Relaxed structures: Bi3Co on amorphous ZrO2

The learned potential PET-MAD made the oxide and the electrode by melting and quenching. DFT then relaxed the atoms toward forces of 0.1 eV/Å.

A periodic stack of oxide and electrode (Bi31Co10O84Zr42), relaxed in r2SCAN:
167
Lattice="10.5 0 0 0 10.5 0 0 0 27.5603" pbc="T T T"
Zr 2.898 2.995 0.024
Zr 0.519 6.409 0.307
Zr 8.937 9.758 0.554
O 7.577 8.099 0.674
Zr 9.53 2.778 0.755
Zr 6.287 1.46 0.991
O 10.468 4.629 1.036
O 2.868 0.808 1.118
O 10.266 0.835 1.089
O 4.749 3.127 1.122
O 10.223 8.152 1.212
O 4.486 8.594 1.246
O 7.498 3.238 1.331
Zr 6.207 4.835 1.699
O 4.348 6.006 1.719
O 7.26 10.276 1.717
O 2.12 3.131 1.939
O 1.613 6.421 2.146
Zr 6.401 8.436 2.256
Zr 1.316 0.554 2.424
O 2.039 9.14 2.4
O 7.09 6.406 2.643
Zr 3.324 7.534 2.706
O 5.403 1.34 2.925
O 9.943 2.866 2.88
Zr 0.82 4.486 3.1
Zr 3.856 2.845 3.188
Zr 0.39 7.981 3.297
O 9.965 6.116 3.391
O 10.294 9.971 3.41
O 5.45 4.228 3.552
O 4.913 8.033 3.828
O 7.985 1.138 4.032
O 2.32 1.368 3.988
O 7.426 8.633 3.976
O 2.688 4.422 4.068
Zr 8.238 6.601 4.39
O 2.118 7.565 4.473
Zr 9.086 2.792 4.831
O 8.065 4.638 4.783
Zr 6.1 1.153 4.929
Zr 8.949 10.104 5.042
O 0.352 3.938 5.06
O 9.671 8.062 5.071
O 4.447 2.427 5.155
Zr 5.939 4.444 5.51
O 4.59 10.326 5.507
O 6.589 6.553 5.712
Zr 5.729 8.47 5.657
O 9.803 1.191 5.845
Zr 2.844 0.913 5.893
O 6.992 2.699 5.923
Zr 2.31 4.331 6.115
O 7.098 10.027 6.058
O 4.24 4.869 6.375
Zr 2.343 7.839 6.449
O 1.861 9.788 6.515
O 4.234 7.906 6.827
O 2.304 2.506 6.927
O 1.649 6.035 6.984
Bi 5.689 0.479 9.056
Bi 8.549 2.548 9.406
Bi 5.748 4.052 9.511
Bi 7.221 8.315 9.577
Bi 2.266 6.002 9.909
Bi 2.832 9.345 10.207
Bi 10.264 10.209 10.195
Bi 1.012 2.97 10.665
Bi 9.652 5.677 10.804
Co 6.603 1.919 11.039
Bi 5.295 6.537 11.171
Bi 4.071 1.764 11.512
Co 9.237 1.736 11.837
Bi 7.496 10.226 12.026
Co 10.142 3.854 12.715
Bi 1.183 8.737 12.756
Bi 7.355 3.436 12.945
Bi 1.803 5.49 12.938
Co 5.683 1.095 13.483
Bi 0.617 1.497 13.725
Bi 4.36 9.398 13.864
Bi 8.141 7.27 14.301
Bi 5.228 6.02 14.434
Co 8.99 2.492 14.709
Bi 3.912 2.471 14.875
Bi 7.687 0.242 15.211
Co 7.471 4.701 15.233
Bi 10.163 4.774 15.176
Co 6.447 2.545 15.498
Co 6.057 8.389 15.611
Bi 0.457 8.802 15.934
Co 5.064 0.29 15.962
Co 8.371 8.653 16.653
Bi 3.866 8.355 17.147
Bi 8.457 3.072 17.219
Bi 6.974 6.401 17.292
Bi 2.746 0.718 17.362
Bi 5.514 2.197 17.893
Bi 9.965 7.215 18.238
Bi 6.438 9.691 18.154
Bi 9.748 10.281 18.376
O 6.132 3.742 20.517
O 4.234 5.939 20.717
O 4.962 0.662 20.998
O 7.961 5.837 21.023
O 2.961 2.649 21.231
O 1.378 5.193 21.298
Zr 6.091 6.754 21.318
O 0.671 7.626 21.331
O 6.557 8.661 21.263
O 7.657 1.69 21.49
Zr 9.936 5.981 21.512
O 9.785 3.819 21.608
Zr 4.492 3.944 21.558
O 1.018 1.041 21.799
Zr 7.694 3.618 21.826
O 2.533 9.243 21.819
Zr 2.678 6.846 21.911
Zr 0.383 9.614 21.869
Zr 6.588 0.102 22
Zr 3.254 0.609 22.011
Zr 1.238 3.309 22.217
O 8.877 9.72 22.257
O 6.058 5.137 22.707
O 4.617 7.447 22.677
O 3.123 4.774 22.969
O 5.197 2.822 23.262
O 9.665 6.209 23.404
O 4.89 10.394 23.479
O 2.671 1.481 23.827
O 8.082 3.592 23.909
O 2.259 7.04 23.864
O 0.351 9.246 23.899
O 7.267 0.612 24.121
O 0.869 3.793 24.2
Zr 8.742 9.695 24.268
Zr 4.989 8.421 24.355
O 7.064 8.39 24.422
Zr 5.727 4.521 24.64
O 9.756 0.985 24.89
Zr 4.634 1.589 24.886
Zr 2.44 5.081 24.886
Zr 9.358 5.138 25.093
O 7.339 5.707 25.113
O 4.405 6.06 25.18
O 3.336 9.238 25.234
Zr 8.071 2.115 25.345
Zr 1.523 8.299 25.313
Zr 1.222 1.288 25.389
O 3.783 3.54 25.43
O 0.817 6.246 25.745
O 6.156 2.749 25.763
O 8.901 9.004 26.232
O 3.17 1.311 26.291
O 9.134 3.53 26.372
Zr 7.387 7.356 26.37
O 5.365 8.074 26.386
O 1.277 10.062 26.429
O 9.148 6.316 26.787
O 1.003 2.561 26.911
O 5.28 0.424 27.123
O 2.675 5.064 27.139
O 2.432 7.774 27.222
O 8.114 1.22 27.31
Zr 4.228 6.574 27.305
O 6.139 5.747 27.44
Zr 3.458 9.896 27.372

A periodic stack of oxide and electrode (Bi31Co10O84Zr42), relaxed in r2SCAN:
167
Lattice="10.5 0 0 0 10.5 0 0 0 27.6267" pbc="T T T"
Zr 7.087 5.478 0.088
O 5.972 9.723 0.349
Zr 7.225 0.956 0.391
Zr 2.085 2.943 0.413
O 3.019 1.111 0.631
Zr 9.478 3.281 0.588
O 0.689 4.613 0.94
O 3.099 6.421 1.225
O 0.378 2.04 1.439
O 0.282 7.216 1.362
Zr 9.206 8.759 1.376
O 7.864 2.701 1.617
O 8.74 5.095 1.583
Zr 2.174 8.403 1.721
O 3.473 3.348 1.887
O 5.999 5.023 1.879
O 5.857 1.159 2.039
O 0.527 9.64 2.036
O 8.555 0.134 2.241
Zr 3.944 1.342 2.536
O 3.592 9.747 2.454
Zr 3.99 5.259 2.618
O 8.153 7.738 2.65
Zr 0.145 5.658 2.782
Zr 0.012 0.823 3.089
Zr 7.504 4.299 3.117
O 2.005 1.421 3.537
O 1.876 4.936 3.619
O 2.421 7.774 3.616
O 4.81 6.807 3.686
O 6.132 9.514 3.725
Zr 7.186 0.827 3.782
O 6.36 2.889 3.918
O 9.429 4.579 4.007
O 9.045 1.895 4.072
Zr 4.278 8.825 4.229
O 10.454 6.995 4.355
O 4.36 0.942 4.549
Zr 7.356 8.023 4.474
O 4.234 4.288 4.558
O 7.204 5.79 4.655
O 8.378 9.769 4.806
O 0.414 0.018 5.051
Zr 2.327 0.899 5.434
Zr 2.192 4.2 5.523
Zr 1.632 7.408 5.546
O 2.914 9.38 5.622
Zr 5.36 2.693 5.731
Zr 5.174 5.921 5.657
O 7.063 1.517 5.834
O 0.837 2.628 5.757
Zr 9.262 5.687 5.784
O 5.622 7.921 5.756
Zr 9.285 2.216 6.093
O 3.18 6.138 6.096
O 8.521 7.564 6.222
O 3.317 2.531 6.332
O 0.757 5.479 6.256
Zr 9.607 9.467 6.39
O 8.808 4.005 6.739
O 5.747 4.341 6.723
O 0.656 8.375 6.926
O 9.447 0.692 7.357
Bi 6.388 9.56 8.073
Bi 6.55 1.993 9.355
Bi 4.202 6.854 9.672
Bi 4.007 10.075 9.882
Bi 10.372 2.667 9.984
Bi 3.793 3.777 10.392
Bi 7.824 4.753 10.471
Bi 7.174 8.005 10.497
Bi 0.959 5.759 10.594
Co 6.359 0.033 11.005
Bi 9.173 10.396 11.346
Co 8.111 2.341 11.45
Co 4.93 8.37 11.674
Co 1.557 3.461 11.868
Bi 2.027 0.923 12.149
Co 9.77 4.242 12.105
Bi 5.624 2.35 12.585
Co 10.209 1.954 12.739
Bi 2.603 7.745 12.815
Co 3.486 4.282 12.989
Bi 9.313 6.639 12.953
Bi 5.416 6.187 13.161
Co 1.392 5.352 13.255
Bi 5.642 9.895 13.562
Bi 8.401 3.363 14.164
Bi 8.822 0.031 14.406
Bi 1.227 3.018 14.607
Co 3.303 6.039 14.808
Bi 1.63 9.979 15.079
Bi 4.273 3.671 15.514
Bi 0.872 6.654 15.489
Bi 7.742 7.501 15.606
Bi 4.263 8.107 16.126
Co 10.024 8.833 16.094
Bi 9.607 3.202 17.33
Bi 3.225 5.744 17.699
Bi 8.774 0.139 17.78
Bi 6.599 3.651 17.792
Bi 9.751 6.605 18.144
Bi 0.849 9.344 18.316
Bi 6.436 6.534 18.36
O 4.744 9.171 20.485
O 8.242 8.538 20.577
O 0.812 4.847 20.674
O 5.834 2.477 21.23
O 3.428 4.181 21.205
O 1.651 7.871 21.171
O 8.583 3.361 21.308
Zr 2.363 5.831 21.439
Zr 10.034 8.372 21.377
Zr 6.472 8.758 21.455
Zr 3.307 9.054 21.822
O 10.059 10.279 21.906
O 9.462 6.383 22.019
O 3.086 0.753 22.137
Zr 4.115 2.613 22.104
Zr 10.006 4.432 22.053
O 3.98 6.963 22.12
O 6.76 7.056 22.549
Zr 7.102 3.097 22.619
O 7.163 10.306 22.566
O 4.941 9.07 23.099
O 5.588 4.413 23.359
O 1.76 5.759 23.374
O 1.864 9.329 23.535
O 9.68 8.361 23.575
Zr 9.085 10.454 23.622
O 0.386 3.482 23.708
O 5.505 1.933 23.795
O 8.424 4.503 23.762
Zr 5.083 6.509 23.766
O 8.209 1.883 23.918
O 3.034 2.859 23.937
Zr 8.454 6.599 23.85
Zr 2.026 0.789 23.972
Zr 5.841 10.449 24.259
O 0.087 0.943 24.596
Zr 1.248 7.635 24.621
Zr 1.943 4.285 24.922
O 3.307 7.527 24.913
O 10.162 6.173 24.978
O 7.611 9.723 25.007
Zr 9.404 3.026 25.117
O 6.844 6.881 25.073
O 4.187 5.257 25.246
O 3.432 0.486 25.281
Zr 4.998 3.265 25.386
O 5.207 9.118 25.691
O 0.686 3.203 26.324
O 1.845 5.811 26.351
O 0.575 8.101 26.387
O 5.726 1.371 26.507
O 3.271 3.33 26.504
O 6.351 4.091 26.542
Zr 6.963 8.52 26.581
O 8.972 4.638 26.681
O 8.676 1.998 26.822
Zr 3.686 6.799 26.762
Zr 10.402 6.227 27.063
Zr 4.232 10.365 27.07
O 5.654 6.868 27.394
O 8.437 7.184 27.462
O 3.131 8.67 27.543
O 8.396 9.79 27.479

A periodic stack of oxide and electrode (Bi31Co10O84Zr42), relaxed in r2SCAN:
167
Lattice="10.5 0 0 0 10.5 0 0 0 27.6972" pbc="T T T"
O 3.208 1.575 0.029
O 5.922 4.754 0.135
Zr 7.912 8.888 0.125
O 9.694 2.694 0.241
Zr 4.291 3.449 0.206
Zr 7.854 1.575 0.264
O 1.952 7.564 0.409
O 5.755 1.84 0.525
O 1.124 0.155 0.795
O 9.92 8.282 0.806
O 3.062 4.898 0.9
O 8.944 0.04 1.037
O 8.232 5.381 1.149
O 3.561 9.712 1.213
O 6.416 10.054 1.251
O 0.438 5.254 1.565
Zr 6.258 6.17 1.577
O 1.477 2.702 1.657
O 4.861 7.58 1.804
O 7.564 7.772 2.023
O 7.837 2.454 2.144
Zr 2.754 1.019 2.152
Zr 2.735 8.044 2.211
O 4.144 2.929 2.308
Zr 9.909 3.189 2.329
Zr 9.468 6.568 2.415
Zr 10.315 9.932 2.433
Zr 2.508 4.219 2.927
Zr 6.046 1.854 2.991
O 0.546 7.866 3.084
Zr 5.744 9.123 3.055
O 1.914 9.869 3.089
O 4.547 0.4 3.165
O 10.294 1.381 3.228
O 2.742 6.246 3.22
O 9.048 4.678 3.393
O 6.155 5.542 3.411
O 6.958 0.212 3.802
O 0.757 3.759 4.018
O 3.957 8.452 4.046
O 9.358 9.509 4.134
O 2.544 1.695 4.177
O 9.045 6.8 4.524
O 5.984 2.738 4.737
O 3.343 4.378 4.812
O 6.611 8.346 4.818
Zr 2.932 10.059 5.036
Zr 6.676 6.301 5.137
Zr 3.101 6.505 5.2
Zr 0.696 1.914 5.28
Zr 9.819 4.895 5.258
Zr 0.14 8.194 5.281
Zr 7.886 9.832 5.473
O 0.916 6.146 5.566
O 0.934 10.422 5.593
O 9.494 2.946 5.882
O 2.196 8.259 5.866
Zr 3.863 2.641 5.96
O 4.919 6.371 5.993
O 4.12 0.631 6.117
O 7.758 4.884 6.08
Zr 7.144 2.858 6.411
O 7.61 0.936 6.565
O 1.99 2.624 6.612
O 9.178 8.665 6.559
O 5.37 3.116 7.222
Bi 9.696 5.887 8.606
Bi 9.674 9.169 9.152
Bi 3.056 7.787 9.319
Bi 6.681 8.95 9.851
Bi 9.388 2.522 9.977
Bi 6.496 1.741 10.17
Bi 1.608 5.002 10.175
Bi 6.752 4.952 10.395
Co 0.395 7.281 10.528
Co 9.321 5.016 10.984
Bi 1.579 9.606 11.179
Bi 4.75 7.235 11.826
Bi 8.732 7.433 11.914
Co 7.783 3.119 12.143
Bi 4.481 0.527 12.67
Bi 1.568 7.021 12.859
Bi 8.006 0.77 13.323
Bi 3.741 3.738 13.308
Bi 10.049 4.046 13.272
Bi 1.346 1.428 13.691
Co 5.896 2.366 13.742
Bi 6.813 4.836 13.778
Bi 6.853 8.3 14.622
Co 8.253 2.86 14.78
Co 5.714 0.066 14.946
Co 3.76 1.652 15.069
Bi 3.268 9.478 15.316
Bi 10.195 9.013 15.578
Co 7.948 10.468 15.99
Bi 2.217 3.576 16.136
Co 1.542 0.929 16.194
Bi 6.223 2.263 16.32
Bi 9.309 5.67 16.358
Bi 9.716 1.968 16.717
Co 8.064 8.033 16.853
Bi 6.158 6.151 17.25
Bi 5.77 9.442 17.515
Bi 3.406 1.496 17.903
Bi 1.55 9.381 18.052
Bi 8.868 9.854 18.511
Bi 8.442 6.508 19.069
O 2.126 5.776 20.592
O 5.257 0.594 20.917
O 7.415 3.017 20.968
O 4.488 3.807 20.976
O 3.049 9.064 20.985
O 0.036 7.828 21.282
O 7.064 8.823 21.392
Zr 5.035 9.184 21.462
O 1.199 0.945 21.671
Zr 5.587 2.368 21.684
Zr 3.722 5.483 21.717
O 10.244 4.096 21.817
Zr 1.317 9.423 21.773
O 5.035 6.992 21.939
Zr 0.773 5.955 21.992
O 7.573 5.904 22.212
Zr 8.611 7.993 22.207
Zr 8.264 4.01 22.342
Zr 0.811 2.526 22.739
O 2.052 4.269 22.936
O 2.288 6.866 23.032
O 9.637 9.597 23.104
O 6.711 3.282 23.414
O 9.82 6.541 23.445
O 4.694 9.67 23.391
O 4.516 1.927 23.477
O 4.537 4.979 23.642
O 2.022 9.479 23.634
O 9.604 2.101 23.683
Zr 6.145 6.202 23.727
O 7.178 0.502 24.037
O 7.541 7.986 24.097
Zr 3.25 0.42 24.372
O 2.027 2.068 24.393
Zr 9.152 0.281 24.623
Zr 3.067 3.998 24.754
O 4.929 7.507 24.752
Zr 2.822 7.653 24.805
Zr 6.145 2.128 24.933
Zr 6.12 9.279 24.905
O 7.632 5.424 24.96
Zr 9.291 6.995 25.324
O 4.94 0.497 25.612
O 2.849 5.8 25.72
O 0.901 7.434 25.772
O 4.611 3.247 25.862
O 0.284 0.591 26.022
O 9.393 8.976 25.985
O 2.799 9.468 26.007
O 7.521 2.886 26.301
O 7.601 0.157 26.448
O 1.829 3.685 26.546
O 9.954 5.385 26.5
O 5.851 8.827 26.829
Zr 7.966 4.835 26.923
O 7.826 7.031 26.91
Zr 0.769 9.149 26.988
Zr 1.056 1.98 27.326
Zr 1.4 5.678 27.384
Zr 4.849 10.425 27.637

A periodic stack of oxide and electrode (Bi31Co10O84Zr42), relaxed in r2SCAN:
167
Lattice="10.5 0 0 0 10.5 0 0 0 27.78" pbc="T T T"
Zr 7.226 9.395 0.041
O 6.014 4.548 0.078
Zr 3.582 10.241 0.072
O 8.059 0.75 0.18
O 8.586 3.824 0.218
Zr 7.641 6.01 0.187
Zr 6.758 2.54 0.318
Zr 4.135 6.565 0.447
O 2.14 6.789 0.619
O 10.376 2.038 0.992
O 8.287 7.971 1.131
O 0.538 4.51 1.272
O 3.895 8.586 1.256
O 10.435 9.802 1.327
O 2.6 0.749 1.455
O 5.205 2.108 1.664
O 3.43 4.892 1.7
O 6.159 9.768 1.894
O 0.208 7.278 2.003
O 8.016 5.347 2.124
O 5.563 6.757 2.058
Zr 9.291 3.655 2.239
O 7.61 2.491 2.257
Zr 1.567 5.785 2.425
Zr 0.898 0.928 2.48
Zr 3.911 3.159 2.792
Zr 4.934 8.45 2.993
Zr 9.457 8.586 2.983
Zr 6.622 0.906 3.149
O 8.419 10.374 3.321
O 2.158 2.366 3.49
O 10.078 2.241 3.583
Zr 6.724 5.823 3.574
O 2.97 7.588 3.612
O 10.295 4.849 3.692
O 5.202 4.42 3.839
O 7.967 7.474 4.024
O 0.448 10.023 3.963
O 2.436 4.847 4.243
O 4.977 1.872 4.272
O 5.783 9.798 4.399
O 5.454 7.136 4.721
O 0.018 7.542 4.685
Zr 0.816 3.414 4.922
O 7.489 1.757 4.985
O 7.651 4.691 4.986
Zr 1.838 8.51 5.007
Zr 9.283 0.793 5.106
Zr 3.8 5.949 5.303
Zr 6.002 3.253 5.536
Zr 9.379 5.974 5.465
O 2.958 10.085 5.489
Zr 7.145 8.42 5.905
Zr 4.763 0.234 5.97
O 0.177 1.879 6.025
O 8.623 9.703 6.066
O 0.138 4.755 6.276
O 2.601 7.185 6.261
O 4.799 4.685 6.403
O 8.134 6.923 6.71
O 5.303 1.936 6.86
O 5.718 9.318 6.964
Bi 2.806 2.943 8.602
Bi 5.946 3.813 9.263
Bi 3.002 10.408 9.362
Bi 4.16 6.468 9.539
Bi 6.025 0.456 9.821
Bi 6.995 7.291 10.154
Co 4.273 2.181 10.581
Bi 1.517 3.471 11.297
Bi 8.174 4.609 11.475
Bi 2.899 0.787 12.287
Bi 8.199 1.063 12.258
Bi 3.24 5.753 12.339
Co 5.569 0.876 12.411
Bi 5.441 8.802 12.396
Bi 5.472 3.572 12.475
Bi 8.779 8.337 12.746
Co 7.23 9.917 14.053
Bi 0.647 9.302 14.764
Bi 5.332 0.856 15.02
Bi 9.414 5.69 15.169
Co 8.699 8.296 15.347
Bi 8.803 1.515 15.473
Bi 1.959 3.105 15.453
Bi 6.153 7.829 15.555
Bi 5.619 4.176 15.802
Bi 2.763 6.856 15.833
Co 0.236 7.416 16.447
Co 7.373 10.015 16.534
Co 3.947 1.984 16.765
Co 9.928 9.987 16.882
Co 6.632 1.971 17.074
Co 3.413 4.594 17.089
Bi 1.462 1.246 17.843
Bi 0.931 5 17.823
Bi 8.557 7.92 17.949
Bi 7.947 4.178 17.98
Bi 5.065 10.336 18.029
Bi 5.067 6.207 18.319
Bi 1.513 8.633 18.288
Bi 8.402 0.754 18.672
Bi 4.891 3.082 18.892
O 0.442 0.06 21.128
O 0.573 3.59 21.229
O 5.452 7.876 21.219
O 7.327 2.818 21.29
O 7.797 6.221 21.345
O 5.662 0.318 21.494
O 2.943 1.819 21.535
O 0.24 7.157 21.539
Zr 7.489 0.884 21.809
O 4.884 4.894 21.846
O 2.925 8.721 21.776
Zr 0.793 1.807 22.098
Zr 6.945 4.534 22.066
Zr 0.89 8.979 22.149
Zr 0.251 5.306 22.209
Zr 4.054 6.96 22.248
Zr 7.158 7.795 22.239
Zr 3.882 0.127 22.416
O 8.299 9.51 22.398
Zr 3.493 3.526 22.571
O 2.415 5.432 22.562
O 9.379 1.73 22.842
O 8.868 4.66 23.173
O 1.999 0.002 23.428
O 5.711 6.918 23.564
O 1.708 2.913 23.655
O 4.268 1.834 23.763
O 7.111 0.937 23.865
O 6.562 3.798 23.922
O 3.248 7.525 24.148
O 8.227 7.57 24.142
O 0.149 9.038 24.106
O 4.713 9.699 24.119
O 0.443 5.813 24.173
Zr 8.393 2.646 24.422
O 3.779 4.297 24.486
Zr 8.714 9.661 24.566
Zr 2.31 5.839 24.95
Zr 9.047 5.929 24.99
Zr 2.187 9.218 25.152
Zr 5.475 0.87 25.292
O 9.261 0.937 25.439
Zr 2.656 2.507 25.45
Zr 5.304 7.927 25.364
O 9.526 3.868 25.543
O 6.796 9.468 25.638
Zr 5.559 4.321 25.694
O 3.236 0.526 25.892
O 7.25 5.588 25.882
O 6.923 2.464 26.016
O 1.392 7.399 25.987
O 4.323 6.042 26.208
O 1.865 4.34 26.322
O 4.5 2.687 26.385
O 0.966 1.935 26.499
O 3.787 8.603 26.484
O 9.23 9.117 26.668
O 9.562 6.286 27.024
O 1.353 9.699 27.021
Zr 0.144 3.668 27.22
O 5.476 0.329 27.331
Zr 10.091 0.489 27.302
O 6.156 7.534 27.337
Zr 0.35 7.886 27.75

A periodic stack of oxide and electrode (Bi31Co10O84Zr42), relaxed in r2SCAN:
167
Lattice="10.5 0 0 0 10.5 0 0 0 27.2433" pbc="T T T"
Zr 1.891 2.277 0.038
Zr 1.82 7.968 0.126
Zr 9.54 0.147 0.35
O 0.295 9.112 0.36
O 3.237 3.84 0.569
Zr 7.311 2.715 0.651
Zr 9.715 5.347 0.657
O 3.554 6.362 0.92
O 0.88 6.368 1.048
O 3.141 0.982 1.067
O 5.71 9.408 1.07
O 0.708 3.75 1.195
O 6.201 6.84 1.269
O 0.56 1.182 1.54
O 2.939 8.893 1.526
O 5.859 1.506 1.672
O 5.811 4.143 1.655
O 8.546 4.045 1.784
O 8.434 9.22 1.76
O 8.425 1.306 1.915
Zr 2.252 5.048 1.946
O 8.968 6.527 2.225
Zr 4.52 7.744 2.224
Zr 2.123 0.118 2.619
Zr 6.911 10.321 2.593
Zr 7.178 5.635 2.739
Zr 10.038 2.42 2.956
Zr 5.21 2.882 3.248
O 0.642 9.079 3.322
O 3.368 4.057 3.37
O 2.763 6.662 3.4
Zr 9.295 8.162 3.422
O 3.693 1.501 3.636
O 5.352 6.387 3.601
O 5.515 9.018 3.631
O 0.35 4.141 3.759
O 1.182 1.467 4.016
O 6.878 3.981 4.014
O 3.063 9.596 4.086
O 6.159 1.132 4.226
O 7.703 6.982 4.321
O 8.078 9.601 4.295
O 9.195 1.63 4.646
O 0.113 6.909 4.881
Zr 1.817 8.136 4.878
Zr 3.951 5.638 4.984
Zr 4.45 0.143 5.094
Zr 2.599 2.83 5.11
O 4.683 3.599 5.338
Zr 6.105 7.81 5.264
Zr 0.12 4.935 5.565
O 3.824 7.627 5.616
Zr 7.654 0.656 5.807
O 2.247 4.934 5.76
Zr 0.313 0.862 6.022
Zr 6.815 4.133 6.073
O 8.733 4.673 6.091
O 1.164 9.546 6.082
O 3.22 1.254 6.191
O 0.841 2.863 6.215
O 5.769 5.967 6.16
O 6.022 9.716 6.172
O 6.907 2.267 6.675
O 9.192 0.298 6.966
Bi 8.869 8.008 8.543
Bi 1.074 6.136 8.947
Bi 1.738 1.018 9.012
Bi 9.474 3.874 8.986
Bi 6.184 4.436 9.506
Bi 3.022 3.752 9.748
Bi 2.641 8.945 10.327
Co 9.476 6.287 10.53
Bi 6.833 7.189 10.61
Co 0.658 4.394 11.011
Bi 10.12 8.86 11.145
Bi 10.436 1.823 11.369
Bi 8.3 4.405 11.867
Bi 4.197 0.101 12.535
Bi 2.378 3.191 12.7
Bi 0.469 6.176 12.784
Bi 3.413 7.632 13.551
Bi 7.157 9.519 13.936
Bi 5.484 5.036 14.334
Bi 7.67 2.152 14.735
Bi 0.282 9.588 14.729
Co 4.644 9.409 14.94
Bi 8.428 6.407 15.033
Bi 0.328 2.18 15.253
Bi 4.158 1.579 15.397
Bi 1.8 5.947 15.883
Co 4.357 6.918 15.859
Co 2.445 8.704 15.896
Co 6.396 8.107 16
Co 8.651 8.905 16.2
Co 6.424 0.28 16.255
Co 6.024 3.233 16.428
Co 6.394 5.834 16.623
Bi 2.029 0.558 17.438
Bi 8.262 4.207 17.418
Bi 8.68 0.622 17.471
Bi 0.382 8.108 17.583
Bi 4.589 8.935 17.624
Bi 4.341 4.962 17.734
Bi 7.657 7.474 18.222
Bi 5.379 1.567 18.326
O 2.478 0.217 20.51
O 3.018 7.285 20.708
O 1.95 4.109 20.823
O 9.982 6.507 20.843
O 7.314 1.055 20.963
O 10.437 2.343 21.004
O 4.936 4.734 21.075
O 8.521 4.116 21.217
Zr 1.917 1.893 21.325
O 6.904 6.858 21.334
Zr 0.044 4.683 21.421
O 5.119 9.622 21.433
Zr 3.095 9.063 21.545
Zr 3.227 5.535 21.673
Zr 6.724 4.952 21.822
Zr 8.605 2.126 21.898
O 3.783 2.188 22.065
Zr 5.606 1.058 22.197
O 1.16 9.18 22.317
Zr 10.244 7.75 22.377
Zr 6.36 8.309 22.518
O 8.499 8.756 22.454
O 6.714 2.861 22.629
O 1.327 6.189 22.582
O 4.551 7.357 23.069
O 0.124 3.862 23.288
O 1.626 1.49 23.373
O 6.646 10.269 23.409
O 2.936 4.582 23.516
O 3.302 9.568 23.579
O 9.174 1.172 23.702
O 6.59 5.247 23.802
O 9.715 6.386 23.855
O 5.082 1.728 24.102
Zr 3.284 2.675 24.177
Zr 8.419 9.748 24.311
Zr 1.47 10.157 24.387
O 8.361 3.623 24.535
Zr 1.172 5.339 24.471
O 10.313 9.039 24.47
O 7.285 7.88 24.642
Zr 6.365 3.198 24.742
Zr 3.955 8.008 24.911
Zr 10.053 2.631 24.991
Zr 8.219 5.772 25.005
O 4.573 3.961 25.429
O 1.55 3.382 25.469
O 2.297 6.737 25.527
O 5.202 9.39 25.847
O 3.261 1.445 25.891
O 10.065 4.893 25.93
O 2.512 9.229 25.923
O 0.527 0.932 25.999
O 5.251 6.821 26.084
O 6.235 1.775 26.394
O 8.086 9.82 26.364
O 6.913 4.375 26.546
O 8.975 2.157 26.777
O 8.349 6.699 26.825
Zr 6.779 8.138 26.822
Zr 4.768 0.512 26.989
Zr 4.915 5.044 27.106
